Relaxed structures from a DFT study of an As dangling bond (backed by one As, one Ga and one In) near the interface of Al2O3 on As-terminated In0.5Ga0.5As(001)

They can include metastable forms and reference structures, such as a clean host or a free molecule. Learned potentials proposed many of the starting structures, and made any amorphous part.

A reaction's end (Al58As56Ga24H4In24O81, charge +1, net moment 1 μB), relaxed in r2SCAN:
247
Lattice="11.849 0 0 0 11.7451 0 -0.5169 -0.4714 31.2563" pbc="T T T"
As 0.93 0.747 0.234
As 7.939 2.069 0.227
As 4.128 4.696 0.19
As 8.15 7.719 0.265
As 10.649 4.845 0.391
H 5.218 5.74 0.377
As 0.666 6.515 0.451
As 9.6 9.707 0.63
As 3.999 9.939 0.645
In 11.799 2.782 1.568
Ga 8.535 0.021 1.741
In 5.746 2.977 1.67
In 5.974 8.63 1.697
Ga 2.623 11.671 1.742
Ga 2.588 5.688 1.857
Ga 9.037 5.944 1.881
In 11.681 8.61 1.868
As 4.153 1.395 3.086
As 10.088 1.41 3.104
As 7.403 4.444 3.107
As 4.123 7.232 3.113
As 1.414 4.135 3.309
As 1.418 10.13 3.267
As 7.322 10.217 3.277
As 10.158 7.307 3.53
Ga 8.703 2.857 4.59
In 5.677 -0.057 4.684
Ga 2.863 2.792 4.721
In 5.732 5.781 4.655
Ga 2.821 8.683 4.693
In 11.614 11.65 4.652
In 11.734 5.67 4.801
Ga 8.706 8.785 4.816
As 1.44 1.321 6.125
As 7.345 1.397 6.094
As 10.035 4.249 6.167
As 4.196 4.281 6.161
As 1.476 7.217 6.171
As 7.297 7.264 6.159
As 4.141 10.173 6.158
As 10.093 10.22 6.223
Ga 8.697 -0.056 7.617
In 11.688 2.794 7.612
Ga 2.814 5.745 7.624
Ga 8.678 5.772 7.608
In 11.697 8.685 7.646
Ga 2.771 11.615 7.639
In 5.781 2.819 7.652
In 5.736 8.725 7.67
As 4.159 1.337 9.092
As 10.077 1.357 9.084
As 1.424 4.295 9.065
As 7.342 4.322 9.11
As 4.148 7.205 9.088
As 10.053 7.224 9.08
As 1.431 10.156 9.119
As 7.355 10.213 9.089
Ga 2.789 2.828 10.534
Ga 8.733 2.844 10.533
In 5.766 -0.104 10.61
In 11.664 -0.114 10.57
In 11.633 5.723 10.551
In 5.712 5.758 10.601
Ga 2.783 8.643 10.563
Ga 8.706 8.729 10.563
As 1.398 1.406 11.994
As 7.378 1.429 12.025
As 1.372 7.188 12.007
As 7.32 7.25 12.014
As 4.196 10.073 11.997
As 10.086 4.228 12.054
As 4.131 4.255 12.063
As 10.086 10.177 12.051
Ga 2.8 -0.139 13.307
Ga 8.667 5.73 13.413
Ga 8.767 -0.005 13.487
Ga 2.677 5.687 13.487
In -0.181 8.666 13.522
In -0.158 2.806 13.611
In 5.801 2.856 13.569
In 5.763 8.658 13.609
As 4.143 1.259 14.792
As 1.438 10.266 14.82
As 4.015 7.126 14.934
As 9.977 7.153 14.883
As 7.423 10.287 14.897
As 10.134 1.351 15.145
As 1.395 4.265 15.144
As 7.325 4.436 15.059
Ga 8.791 8.795 16.325
Ga 2.856 8.868 16.277
In 5.627 -0.194 16.372
Ga 2.785 2.535 16.411
Ga 8.704 2.94 16.466
In 11.531 5.793 16.495
In -0.084 -0.224 16.621
In 5.52 5.729 16.585
As 0.765 7.982 17.504
As 6.59 7.979 17.513
H 8.424 0.331 17.726
As 2.128 0.595 17.788
As 7.32 1.372 17.756
As 4.56 3.519 17.762
As 10.653 9.473 17.937
As 4.676 9.609 17.869
As 9.985 4.505 18.239
H 1.099 7.697 18.955
Al 2.997 3.954 19.438
O 9.588 -0.254 19.737
O 1.394 4.66 19.752
O 6.867 5.889 19.822
Al -0.176 3.736 19.857
Al 6.909 7.836 19.91
O -0.011 1.948 19.965
Al 8.624 5.702 19.965
Al 1.569 1.048 20.086
Al 7.456 1.739 20.183
O 6.926 9.605 20.195
O 4.498 0.351 20.314
O 8.766 7.475 20.397
Al 10.391 1.037 20.49
O 9.126 2.324 20.513
Al 8.316 10.661 20.518
O 3.808 5.158 20.566
Al 5.606 10.814 20.609
O 2.733 2.503 20.671
O 6.091 2.795 20.701
Al 4.494 1.964 20.755
O 7.108 0.163 20.94
Al 5.464 5.739 20.876
Al 2.115 5.838 21.045
O 5.442 7.506 21.089
O 1.148 -0.13 21.288
O 2.619 7.513 21.421
O 11.135 3.855 21.584
O 8.732 4.948 21.594
O 0.372 6.386 21.608
Al 9.843 8.235 21.652
O -0.31 8.887 21.854
O 9.122 9.859 21.877
Al 9.328 3.313 22.005
Al 4.132 8.307 22.013
O 4.717 10.027 22.009
O 10.493 0.721 22.271
O 6.232 5.122 22.406
Al 1.069 7.84 22.412
Al 0.655 10.392 22.373
O 4.412 2.641 22.499
Al 6.174 3.321 22.455
O 1.971 4.75 22.501
O 7.787 2.54 22.637
Al 0.171 4.978 22.624
Al 2.699 3.177 22.703
Al 7.921 5.891 22.91
O 9.287 7.15 22.982
O 1.921 9.382 23.059
Al 9.739 10.842 23.208
Al 11.404 1.826 23.33
O 1.235 2.397 23.298
Al 4.785 10.96 23.571
O 5.885 0.726 23.745
O 10.091 2.98 23.665
O 4.095 7.705 23.722
O 11.412 10.727 23.821
O 8.467 0.005 24
Al 7.469 1.461 24
O 3.525 0.495 24.112
O 1.227 7.274 24.116
O 7.091 7.05 24.222
O 6.111 3.135 24.31
O 11.434 5.151 24.314
Al 4.627 1.926 24.416
O 8.309 4.843 24.374
O 6.126 9.984 24.361
O 9.058 9.424 24.531
O 3.215 3.281 24.604
Al 8.81 7.703 24.615
Al 2.575 8.544 24.58
Al 5.396 7.173 24.775
Al 9.948 4.275 24.885
O 3.759 9.949 24.858
Al 7.709 10.43 24.947
O -0.047 1.398 25.022
Al 6.678 4.613 25.094
Al 1.524 2.384 25.191
O 5.118 5.467 25.262
Al 0.824 6.023 25.331
Al -0.13 -0.296 25.398
Al 3.011 -0.313 25.667
O 7.901 1.644 25.795
Al 3.608 4.595 25.788
O 2.494 5.89 25.945
O 9.566 6.948 25.955
Al 5.313 9.834 25.982
O 1.348 10.724 25.957
O 0.984 3.698 26.216
O 2.445 1.29 26.273
O 4.934 1.945 26.251
O 5.331 8.074 26.314
O 9.859 3.437 26.435
O 2.235 8.422 26.356
O 10.316 0.009 26.48
Al 9.533 1.643 26.58
O 7.101 10.251 26.588
Al 6.554 2.306 26.739
O 6.819 4.07 26.742
O 0.304 6.662 26.925
O 4.406 11.091 26.882
Al 10.596 7.519 27.224
O 11.149 9.215 27.275
O 3.513 3.832 27.437
Al 1.135 9.535 27.361
Al 3.502 2.014 27.515
Al 2.157 6.947 27.479
Al 1.104 3.639 27.959
Al 5.218 7.589 28.038
Al 10.613 10.792 27.984
Al 9.692 3.686 28.278
Al 6.758 4.809 28.338
O 3.842 6.505 28.261
Al 7.673 10.007 28.252
O 9.378 1.91 28.357
O 6.891 1.998 28.41
O 6.595 6.546 28.42
O 8.37 8.451 28.384
O 0.447 11.1 28.4
O 1.841 2.112 28.604
Al 4.746 11.211 28.639
O 11.352 4.088 28.664
O 1.693 5.267 28.69
O 1.767 8.407 28.709
O 9.04 11.094 28.718
O 8.465 4.883 28.755
O 10.325 6.742 28.817
O 4.699 9.118 28.788
O 4.437 1.317 28.898
Al 3.624 4.859 28.959
O 6.533 11.158 29.014
Al 8.431 6.833 29.062
Al 8.003 0.796 29.187
O 5.421 4.071 29.211
O 2.958 11.008 29.169
Al 1.542 0.448 29.338
Al -0.083 5.726 29.294
Al 3.065 9.25 29.56
Al 5.666 2.328 29.683
H 9.491 9.424 30.451

A reaction's end (Al58As56Ga24H4In24O81, charge +1, net moment 1 μB), relaxed in r2SCAN:
247
Lattice="11.849 0 0 0 11.7451 0 -0.5169 -0.4714 31.2563" pbc="T T T"
As 7.92 2.026 0.225
As 4.131 4.721 0.19
As 0.655 6.269 0.164
As 8.236 7.833 0.243
As 9.691 9.876 0.228
As 0.954 0.747 0.251
As 10.571 4.714 0.3
H 5.205 5.785 0.362
H 11.822 7.579 0.543
As 3.984 9.913 0.692
In 11.783 2.761 1.586
In 5.779 3.002 1.649
In 6.029 8.656 1.663
Ga 8.649 11.639 1.709
Ga 2.578 5.732 1.836
Ga 9.074 5.978 1.802
Ga 2.653 11.709 1.76
In 11.336 9.168 2.095
As 4.18 1.438 3.085
As 10.069 1.411 3.111
As 7.425 4.496 3.074
As 4.111 7.287 3.082
As 1.406 4.168 3.28
As 1.459 10.229 3.344
As 7.339 10.225 3.281
As 10.178 7.32 3.489
Ga 8.703 2.895 4.571
In 5.73 5.814 4.618
In 5.696 -0.035 4.669
In 11.621 -0.001 4.72
Ga 2.873 2.837 4.701
Ga 2.827 8.697 4.715
In 11.76 5.708 4.79
Ga 8.696 8.78 4.807
As 7.351 1.429 6.085
As 4.204 4.32 6.147
As 10.039 4.294 6.146
As 1.461 1.397 6.155
As 1.478 7.245 6.187
As 7.285 7.279 6.157
As 4.15 10.211 6.155
As 10.09 10.233 6.212
Ga 2.78 -0.096 7.643
Ga 8.699 -0.034 7.607
In 5.783 2.846 7.64
In 11.682 2.854 7.623
Ga 2.824 5.771 7.628
Ga 8.677 5.796 7.603
In 11.692 8.719 7.653
In 5.738 8.758 7.669
As 4.166 1.371 9.094
As 10.078 1.385 9.075
As 1.43 4.334 9.077
As 7.343 4.345 9.106
As 4.154 7.235 9.09
As 10.049 7.25 9.08
As 1.434 10.187 9.118
As 7.358 10.242 9.089
Ga 2.791 2.855 10.539
Ga 8.732 2.865 10.531
In 5.768 -0.076 10.611
In 11.663 -0.085 10.568
In 5.716 5.781 10.6
In 11.63 5.757 10.557
Ga 2.784 8.671 10.564
Ga 8.706 8.755 10.565
As 1.398 1.431 11.995
As 7.379 1.452 12.027
As 1.372 7.218 12.01
As 7.321 7.273 12.015
As 4.197 10.099 11.997
As 4.133 4.281 12.066
As 10.085 4.251 12.053
As 10.088 10.202 12.051
Ga 2.798 -0.117 13.308
Ga 8.666 5.75 13.416
Ga 8.765 0.015 13.49
Ga 2.674 5.71 13.489
In -0.184 8.689 13.527
In -0.161 2.828 13.611
In 5.801 2.877 13.571
In 5.761 8.679 13.608
As 4.141 1.28 14.794
As 1.437 10.286 14.822
As 4.013 7.148 14.935
As 9.977 7.17 14.889
As 7.422 10.304 14.899
As 10.133 1.371 15.145
As 1.392 4.285 15.145
As 7.325 4.454 15.063
Ga 8.786 8.81 16.33
Ga 2.851 8.885 16.281
In 5.623 -0.177 16.372
Ga 2.78 2.553 16.413
Ga 8.703 2.955 16.47
In 11.525 5.805 16.503
In -0.088 -0.206 16.62
In 5.513 5.743 16.585
As 0.763 7.995 17.507
As 6.584 7.989 17.518
H 8.419 0.343 17.718
As 2.122 0.611 17.787
As 7.317 1.385 17.754
As 4.55 3.537 17.767
As 10.651 9.489 17.938
As 4.675 9.624 17.871
As 9.985 4.506 18.25
H 1.1 7.715 18.959
Al 2.984 3.955 19.446
O 9.571 -0.258 19.735
O 1.379 4.658 19.773
O 6.85 5.882 19.832
Al -0.187 3.733 19.884
Al 6.892 7.824 19.915
O -0.018 1.944 19.977
Al 8.609 5.689 19.968
Al 1.564 1.046 20.089
Al 7.454 1.731 20.183
O 6.912 9.59 20.204
O 4.478 0.341 20.315
O 8.755 7.464 20.385
Al 10.384 1.027 20.491
O 9.124 2.316 20.521
Al 8.3 10.651 20.515
O 3.792 5.149 20.582
Al 5.584 10.799 20.599
O 2.727 2.5 20.67
O 6.086 2.784 20.7
Al 4.487 1.955 20.75
O 7.091 0.153 20.928
Al 5.448 5.728 20.886
Al 2.095 5.823 21.07
O 5.419 7.494 21.097
O 1.142 -0.143 21.282
O 2.587 7.498 21.435
O 11.134 3.842 21.617
O 8.718 4.928 21.594
Al 9.831 8.222 21.639
O 0.351 6.358 21.657
O -0.321 8.872 21.838
O 9.113 9.847 21.867
Al 9.325 3.3 22.019
Al 4.102 8.295 22.018
O 4.695 10.012 22.003
O 10.49 0.703 22.27
O 6.22 5.104 22.414
Al 1.036 7.825 22.435
Al 0.648 10.375 22.362
O 4.408 2.621 22.496
Al 6.167 3.301 22.455
O 1.978 4.747 22.53
O 7.783 2.525 22.64
Al 2.7 3.168 22.707
Al 0.176 4.951 22.683
Al 7.908 5.867 22.911
O 9.267 7.133 22.963
O 1.912 9.366 23.057
Al 9.737 10.832 23.195
Al 11.407 1.813 23.322
O 1.231 2.395 23.281
Al 4.772 10.941 23.564
O 5.881 0.702 23.731
O 10.089 2.961 23.683
O 4.061 7.684 23.727
O 11.402 10.688 23.814
O 8.459 -0.016 23.988
Al 7.463 1.442 23.999
O 3.518 0.464 24.117
O 7.076 7.029 24.226
O 1.143 7.312 24.169
O 6.102 3.111 24.31
Al 4.625 1.895 24.413
O 8.293 4.825 24.382
O 11.423 5.136 24.375
O 6.11 9.961 24.35
O 9.05 9.405 24.518
O 3.213 3.242 24.602
Al 8.809 7.685 24.593
Al 2.545 8.538 24.591
Al 5.374 7.151 24.767
Al 9.928 4.249 24.911
O 3.749 9.918 24.865
Al 7.698 10.406 24.92
O -0.011 1.342 24.985
Al 6.646 4.6 25.088
Al 1.538 2.329 25.186
O 5.076 5.448 25.248
Al -0.126 -0.337 25.389
Al 0.72 6.102 25.419
Al 3.01 -0.351 25.678
O 7.904 1.62 25.79
Al 3.553 4.578 25.775
O 2.414 5.859 25.95
O 9.63 6.956 25.909
Al 5.312 9.805 25.975
O 1.346 10.672 25.959
O 4.952 1.873 26.236
O 0.996 3.597 26.242
O 2.456 1.242 26.287
O 5.32 8.048 26.312
O 2.212 8.372 26.37
O 10.35 0.022 26.496
O 9.827 3.416 26.459
Al 9.523 1.63 26.602
O 7.11 10.202 26.567
Al 6.556 2.284 26.728
O 6.789 4.055 26.736
O 4.405 11.038 26.898
O 0.258 6.618 27.132
Al 10.25 7.709 27.349
O 11.142 9.245 27.308
O 3.571 3.786 27.402
Al 1.13 9.494 27.384
Al 3.538 1.972 27.503
Al 2.2 6.916 27.498
Al 1.116 3.554 27.97
Al 5.212 7.567 28.035
Al 10.664 10.839 28.017
O 3.867 6.46 28.241
O 8.542 8.371 28.158
Al 7.747 9.952 28.203
Al 9.685 3.655 28.328
Al 6.743 4.801 28.329
O 6.91 1.95 28.389
O 9.395 1.873 28.385
O 6.611 6.556 28.424
O 0.505 11.088 28.422
O 1.895 2.072 28.633
O 11.361 4.083 28.596
O 1.765 5.178 28.637
Al 4.779 11.164 28.649
O 1.799 8.379 28.731
O 9.06 11.066 28.691
O 8.435 4.849 28.766
O 10.24 6.713 28.837
O 4.709 9.076 28.814
O 4.477 1.277 28.89
Al 3.632 4.803 28.933
Al -0.048 5.808 28.875
O 6.576 11.07 28.992
Al 8.408 6.794 29.107
Al 8.002 0.744 29.192
O 5.429 4.04 29.211
O 3.006 10.982 29.221
Al 1.599 0.421 29.372
Al 3.084 9.226 29.601
Al 5.703 2.296 29.674

A reaction's end (Al58As56Ga24H4In24O81, charge +1, net moment 1 μB), relaxed in HSE06:
247
Lattice="11.849 0 0 0 11.7451 0 -0.5169 -0.4714 31.2563" pbc="T T T"
As 8.001 2.168 0.158
As 4.174 4.766 0.204
As 8.469 7.822 0.235
H 5.288 5.792 0.325
As 1.028 0.837 0.422
As 10.685 4.877 0.379
As 0.675 6.559 0.427
As 10.952 11.007 0.61
As 3.85 9.538 0.765
In 6.303 8.824 1.252
In 5.776 3.008 1.629
Ga 8.811 0.29 1.731
In 11.756 2.959 1.766
Ga 2.639 5.832 1.84
Ga 8.972 5.982 1.775
In 11.63 8.678 1.762
Ga 2.729 11.456 1.911
As 4.193 1.407 3.043
As 4.17 7.454 2.97
As 7.412 4.483 3.088
As 7.509 10.329 3.055
As 10.151 1.593 3.301
As 1.521 4.267 3.329
As 10.154 7.352 3.431
As 1.363 10.088 3.378
In 5.832 -0.028 4.556
In 5.764 5.926 4.56
In 11.683 -0.018 4.733
Ga 2.93 2.841 4.708
Ga 8.702 3.021 4.697
Ga 2.893 8.731 4.716
Ga 8.768 8.884 4.718
In -0.074 5.811 4.766
As 1.506 1.416 6.146
As 7.365 1.458 6.092
As 4.261 4.387 6.101
As 7.344 7.371 6.094
As 4.255 10.267 6.101
As 10.103 4.399 6.189
As 1.523 7.289 6.188
As 10.113 10.281 6.216
Ga 2.865 -0.057 7.613
Ga 8.724 0.008 7.618
In -0.122 2.887 7.613
In 5.812 2.91 7.624
Ga 2.857 5.798 7.614
Ga 8.714 5.895 7.602
In -0.115 8.763 7.639
In 5.789 8.798 7.64
As 4.213 1.426 9.085
As 10.12 1.428 9.069
As 1.464 4.365 9.072
As 7.379 4.404 9.084
As 4.202 7.274 9.063
As 10.094 7.318 9.09
As 1.487 10.235 9.088
As 7.386 10.274 9.091
In -0.14 -0.05 10.549
Ga 2.823 2.892 10.54
Ga 8.763 2.913 10.519
In 11.664 5.795 10.545
Ga 2.824 8.708 10.54
In 5.803 -0.034 10.599
In 5.748 5.822 10.587
Ga 8.742 8.804 10.576
As 1.425 1.465 11.993
As 7.408 1.491 12.019
As 10.119 4.295 12.044
As 1.405 7.257 11.995
As 7.348 7.309 12.011
As 4.234 10.138 11.982
As 4.171 4.322 12.061
As 10.135 10.248 12.05
Ga 2.829 -0.087 13.3
Ga 8.688 5.782 13.414
Ga 8.796 0.051 13.487
Ga 2.704 5.75 13.482
In -0.15 8.718 13.521
In -0.141 2.862 13.601
In 5.824 2.906 13.564
In 5.786 8.713 13.596
As 4.167 1.309 14.793
As 1.47 10.311 14.817
As 4.045 7.19 14.932
As 10.009 7.2 14.884
As 7.439 10.332 14.894
As 10.158 1.406 15.143
As 1.407 4.322 15.134
As 7.341 4.481 15.06
Ga 8.815 8.842 16.321
Ga 2.875 8.914 16.29
In 5.645 -0.149 16.368
Ga 2.797 2.595 16.399
Ga 8.72 2.985 16.473
In 11.544 5.833 16.504
In -0.058 -0.176 16.595
In 5.525 5.769 16.574
As 0.772 8.031 17.493
As 6.603 8.009 17.514
H 8.443 0.368 17.722
As 2.147 0.636 17.776
As 7.333 1.403 17.75
As 4.577 3.555 17.754
As 10.681 9.53 17.917
As 4.719 9.648 17.873
As 10.001 4.511 18.24
H 1.108 7.756 18.944
Al 2.989 3.908 19.445
O 9.542 -0.289 19.753
O 1.385 4.609 19.766
O 6.852 5.862 19.827
Al -0.188 3.692 19.869
Al 6.887 7.798 19.916
O -0.041 1.901 19.971
Al 8.61 5.673 19.971
Al 1.543 1.007 20.085
Al 7.427 1.706 20.186
O 6.897 9.556 20.234
O 4.437 0.296 20.348
O 8.751 7.442 20.392
Al 10.36 0.994 20.502
O 9.1 2.285 20.526
Al 8.272 10.628 20.533
O 3.792 5.112 20.581
Al 5.555 10.758 20.595
O 2.719 2.463 20.689
O 6.049 2.74 20.719
Al 4.463 1.902 20.797
O 7.054 0.125 20.914
Al 5.446 5.694 20.875
Al 2.102 5.783 21.06
O 5.415 7.456 21.096
O 1.095 -0.183 21.27
O 2.594 7.465 21.423
O 11.118 3.807 21.594
O 8.711 4.903 21.593
O 0.36 6.323 21.62
Al 9.792 8.198 21.666
O -0.352 8.824 21.846
O 9.09 9.826 21.886
Al 9.305 3.271 22.016
Al 4.105 8.257 22.02
O 4.68 9.976 22.017
O 10.464 0.671 22.283
O 6.21 5.068 22.407
Al 1.039 7.792 22.398
Al 0.604 10.338 22.356
O 4.384 2.588 22.527
Al 6.145 3.269 22.472
O 1.965 4.707 22.518
O 7.759 2.49 22.645
Al 0.167 4.916 22.64
Al 2.674 3.131 22.714
Al 7.887 5.821 22.913
O 9.197 7.117 22.982
O 1.879 9.34 23.045
Al 9.698 10.799 23.218
Al 11.386 1.783 23.322
O 1.207 2.365 23.294
Al 4.741 10.913 23.578
O 10.075 2.935 23.668
O 4.053 7.662 23.731
O 5.848 0.681 23.755
O 11.366 10.647 23.82
O 8.418 -0.058 24.009
Al 7.435 1.41 24.003
O 3.493 0.443 24.141
O 1.185 7.249 24.107
O 6.082 3.095 24.328
O 11.419 5.1 24.326
O 7.029 6.934 24.287
Al 4.594 1.876 24.43
O 8.286 4.778 24.366
O 6.066 9.935 24.375
O 8.985 9.356 24.547
O 3.175 3.21 24.622
Al 8.75 7.635 24.632
Al 2.53 8.502 24.57
Al 5.325 7.108 24.805
Al 9.925 4.228 24.89
O 3.707 9.902 24.87
O -0.042 1.309 24.986
Al 7.649 10.372 24.953
Al 6.636 4.606 25.087
Al 1.504 2.305 25.2
O 5.038 5.403 25.276
Al 0.758 6.04 25.332
Al -0.16 -0.367 25.387
Al 2.973 -0.374 25.692
O 7.873 1.602 25.784
Al 3.533 4.523 25.81
O 9.565 6.873 25.927
O 2.409 5.809 25.952
Al 5.259 9.78 25.996
O 1.304 10.665 25.995
O 2.413 1.216 26.31
O 4.899 1.892 26.26
O 0.948 3.566 26.255
O 5.264 8.025 26.332
O 2.186 8.346 26.342
O 9.831 3.379 26.431
O 10.304 -0.025 26.475
Al 9.492 1.596 26.581
O 7.036 10.194 26.594
Al 6.523 2.289 26.703
O 6.785 4.048 26.733
O 0.252 6.632 26.942
O 4.339 11.011 26.925
Al 10.511 7.475 27.247
O 11.109 9.164 27.256
Al 1.087 9.434 27.353
Al 3.485 1.937 27.531
O 3.445 3.751 27.461
Al 2.106 6.877 27.482
Al 1.077 3.548 27.983
Al 10.563 10.728 27.958
Al 5.159 7.531 28.054
O 3.789 6.439 28.25
Al 7.644 9.921 28.241
O 9.338 1.858 28.349
Al 9.657 3.634 28.271
Al 6.731 4.788 28.337
O 8.411 8.382 28.301
O 6.844 1.906 28.359
O 6.551 6.518 28.424
O 0.377 11.015 28.465
O 1.792 2.008 28.67
O 11.32 4.011 28.671
O 8.432 4.822 28.745
O 1.653 5.188 28.701
O 1.738 8.354 28.703
O 8.984 11.043 28.666
Al 4.709 11.12 28.679
O 10.298 6.666 28.821
O 4.643 9.05 28.831
O 4.408 1.242 28.924
Al 3.586 4.802 28.965
O 6.499 11.059 29.04
Al 8.406 6.799 29.114
Al 7.957 0.734 29.156
O 5.394 4.005 29.176
Al 1.497 0.339 29.33
Al -0.122 5.657 29.286
O 2.925 10.937 29.285
Al 5.658 2.277 29.643
Al 3.018 9.159 29.623
H 10.202 10.163 30.429

A reaction's end (Al58As56Ga24H4In24O81, charge +1, net moment 1 μB), relaxed in HSE06:
247
Lattice="11.849 0 0 0 11.7451 0 -0.5169 -0.4714 31.2563" pbc="T T T"
As 10.938 10.959 0.116
As 7.985 2.175 0.165
As 4.178 4.748 0.202
As 7.983 7.429 0.233
H 5.281 5.786 0.321
As 0.972 0.833 0.38
As 10.723 4.917 0.408
As 0.689 6.631 0.464
H 8.917 8.558 0.625
As 3.976 9.88 0.656
Ga 9.052 0.159 1.589
In 5.812 2.969 1.617
In 11.783 2.938 1.742
In 6.058 8.683 1.659
In 11.652 8.893 1.666
Ga 2.652 5.815 1.829
Ga 9.009 5.881 1.887
Ga 2.676 11.574 1.901
As 7.578 10.335 3.024
As 4.21 1.427 3.063
As 7.42 4.418 3.143
As 4.214 7.319 3.111
As 10.174 1.55 3.262
As 1.531 4.261 3.322
As 10.201 7.447 3.333
As 1.426 10.093 3.357
In 5.876 -0.037 4.53
In 5.796 5.844 4.649
In 11.712 -0.033 4.707
Ga 2.941 2.843 4.721
Ga 8.739 2.959 4.691
In -0.076 5.85 4.696
Ga 2.932 8.73 4.734
Ga 8.777 8.871 4.703
As 1.519 1.401 6.143
As 7.392 1.429 6.1
As 10.131 4.404 6.142
As 7.379 7.353 6.101
As 4.296 10.269 6.095
As 4.268 4.341 6.155
As 1.532 7.279 6.169
As 10.14 10.264 6.198
Ga 2.885 -0.067 7.61
Ga 8.755 -0.019 7.615
In -0.108 2.893 7.588
In 5.835 2.866 7.647
Ga 2.859 5.789 7.617
Ga 8.745 5.874 7.594
In -0.098 8.75 7.634
In 5.815 8.783 7.638
As 4.228 1.397 9.101
As 10.141 1.425 9.053
As 1.473 4.351 9.073
As 7.402 4.387 9.078
As 4.215 7.266 9.056
As 10.116 7.299 9.087
As 1.506 10.222 9.081
As 7.409 10.257 9.092
In -0.125 -0.057 10.537
Ga 2.836 2.877 10.54
Ga 8.78 2.896 10.517
In -0.172 5.778 10.55
Ga 2.838 8.696 10.539
In 5.822 -0.06 10.608
In 5.762 5.806 10.576
Ga 8.76 8.784 10.574
As 1.435 1.451 11.992
As 7.422 1.477 12.019
As 10.129 4.279 12.046
As 1.418 7.244 11.994
As 7.358 7.292 12.006
As 4.246 10.12 11.988
As 10.15 10.238 12.042
As 4.184 4.311 12.056
Ga 2.838 -0.1 13.3
Ga 8.694 5.766 13.413
Ga 8.808 0.036 13.486
Ga 2.714 5.735 13.481
In -0.14 8.707 13.516
In -0.133 2.845 13.603
In 5.832 2.891 13.562
In 5.798 8.692 13.598
As 4.173 1.298 14.795
As 1.477 10.3 14.816
As 4.053 7.173 14.933
As 10.015 7.19 14.879
As 7.449 10.317 14.892
As 10.164 1.393 15.145
As 1.414 4.307 15.134
As 7.344 4.467 15.06
Ga 8.822 8.829 16.322
Ga 2.879 8.899 16.285
In 5.653 -0.163 16.364
Ga 2.799 2.579 16.405
Ga 8.722 2.972 16.474
In 11.546 5.819 16.5
In -0.052 -0.19 16.597
In 5.53 5.754 16.58
As 0.777 8.016 17.489
As 6.607 7.996 17.517
H 8.445 0.357 17.727
As 7.334 1.391 17.75
As 2.147 0.623 17.785
As 4.572 3.546 17.766
As 10.686 9.515 17.919
As 4.72 9.635 17.866
As 9.993 4.504 18.236
H 1.114 7.742 18.94
Al 2.977 3.904 19.451
O 1.372 4.604 19.766
O 6.839 5.856 19.832
O 9.534 11.435 19.755
Al -0.199 3.679 19.865
Al 6.874 7.791 19.921
O -0.053 1.888 19.973
Al 8.598 5.667 19.97
Al 1.532 0.995 20.094
Al 7.416 1.695 20.185
O 6.884 9.549 20.238
O 4.428 0.29 20.35
O 8.738 7.433 20.407
Al 10.35 0.974 20.505
O 9.091 2.268 20.523
Al 8.262 10.617 20.542
O 3.777 5.107 20.59
Al 5.547 10.753 20.604
O 2.705 2.456 20.693
O 6.039 2.731 20.721
Al 4.45 1.896 20.798
O 7.046 0.117 20.919
Al 5.433 5.688 20.882
Al 2.083 5.78 21.062
O 5.4 7.45 21.1
O 1.085 -0.19 21.286
O 2.577 7.462 21.425
O 11.1 3.808 21.582
O 8.703 4.896 21.591
O 0.341 6.326 21.617
Al 9.78 8.19 21.679
O 11.477 8.825 21.867
O 9.07 9.813 21.898
Al 9.296 3.26 22.006
Al 4.088 8.254 22.021
O 4.669 9.972 22.023
O 10.453 0.647 22.283
O 6.205 5.06 22.41
Al 1.024 7.79 22.407
Al 0.582 10.34 22.38
O 4.37 2.588 22.527
Al 6.137 3.26 22.471
O 1.935 4.697 22.516
O 7.751 2.483 22.644
Al 0.139 4.918 22.631
Al 2.654 3.123 22.714
Al 7.888 5.816 22.913
O 9.194 7.111 23.003
O 1.857 9.335 23.058
Al 9.675 10.769 23.245
Al 11.371 1.75 23.329
O 1.19 2.345 23.3
Al 4.729 10.911 23.584
O 10.067 2.913 23.653
O 4.035 7.661 23.729
O 5.836 0.683 23.752
O 11.347 10.653 23.85
O 8.406 -0.065 24.026
Al 7.427 1.403 24.003
O 3.481 0.443 24.136
O 1.176 7.229 24.109
O 6.077 3.091 24.325
O 11.391 5.096 24.321
O 7.015 6.919 24.287
Al 4.578 1.878 24.422
O 8.29 4.774 24.365
O 6.053 9.942 24.388
O 3.155 3.218 24.614
Al 8.725 7.635 24.649
Al 2.51 8.499 24.581
O 8.964 9.356 24.553
Al 5.308 7.103 24.795
Al 9.917 4.188 24.879
O 3.689 9.9 24.873
O -0.074 1.317 25.009
Al 7.633 10.373 24.983
Al 6.629 4.612 25.067
Al 1.477 2.316 25.199
O 5.029 5.399 25.262
Al 0.764 6.001 25.326
Al -0.188 -0.36 25.428
Al 2.953 -0.365 25.686
O 7.862 1.589 25.789
Al 3.528 4.528 25.801
O 2.418 5.825 25.953
O 9.488 6.926 26.002
Al 5.234 9.776 26.003
O 1.291 10.671 25.992
O 0.933 3.607 26.236
O 2.392 1.231 26.301
O 4.875 1.91 26.251
O 5.24 8.016 26.316
O 9.82 3.362 26.43
O 2.158 8.359 26.353
O 10.299 -0.036 26.534
Al 9.476 1.572 26.61
O 7.006 10.163 26.618
Al 6.505 2.29 26.684
O 6.783 4.046 26.708
O 0.246 6.619 26.92
O 4.331 11.038 26.906
Al 10.55 7.462 27.252
O 11.086 9.162 27.316
Al 1.065 9.465 27.369
Al 3.457 1.964 27.522
O 3.429 3.774 27.454
Al 2.09 6.888 27.483
Al 1.055 3.582 27.972
Al 5.152 7.53 28.035
Al 10.537 10.718 28.07
O 6.824 1.941 28.346
Al 9.642 3.642 28.26
Al 6.712 4.766 28.307
O 3.774 6.452 28.259
Al 7.568 9.961 28.294
O 9.32 1.881 28.371
O 6.54 6.495 28.37
O 0.389 11.034 28.446
O 8.277 8.427 28.52
O 1.772 2.044 28.649
O 8.908 11.089 28.632
O 11.297 4.029 28.671
O 8.411 4.827 28.744
O 1.63 5.206 28.709
O 1.724 8.366 28.71
Al 4.683 11.187 28.658
O 10.264 6.676 28.831
O 4.64 9.054 28.795
O 4.383 1.288 28.917
Al 3.566 4.815 28.965
Al 8.364 6.771 29.069
O 6.44 11.12 29.057
Al 7.932 0.774 29.163
O 5.375 4.027 29.173
O 2.912 10.972 29.225
Al 1.482 0.376 29.322
Al -0.154 5.653 29.349
Al 5.651 2.301 29.645
Al 3.02 9.199 29.563
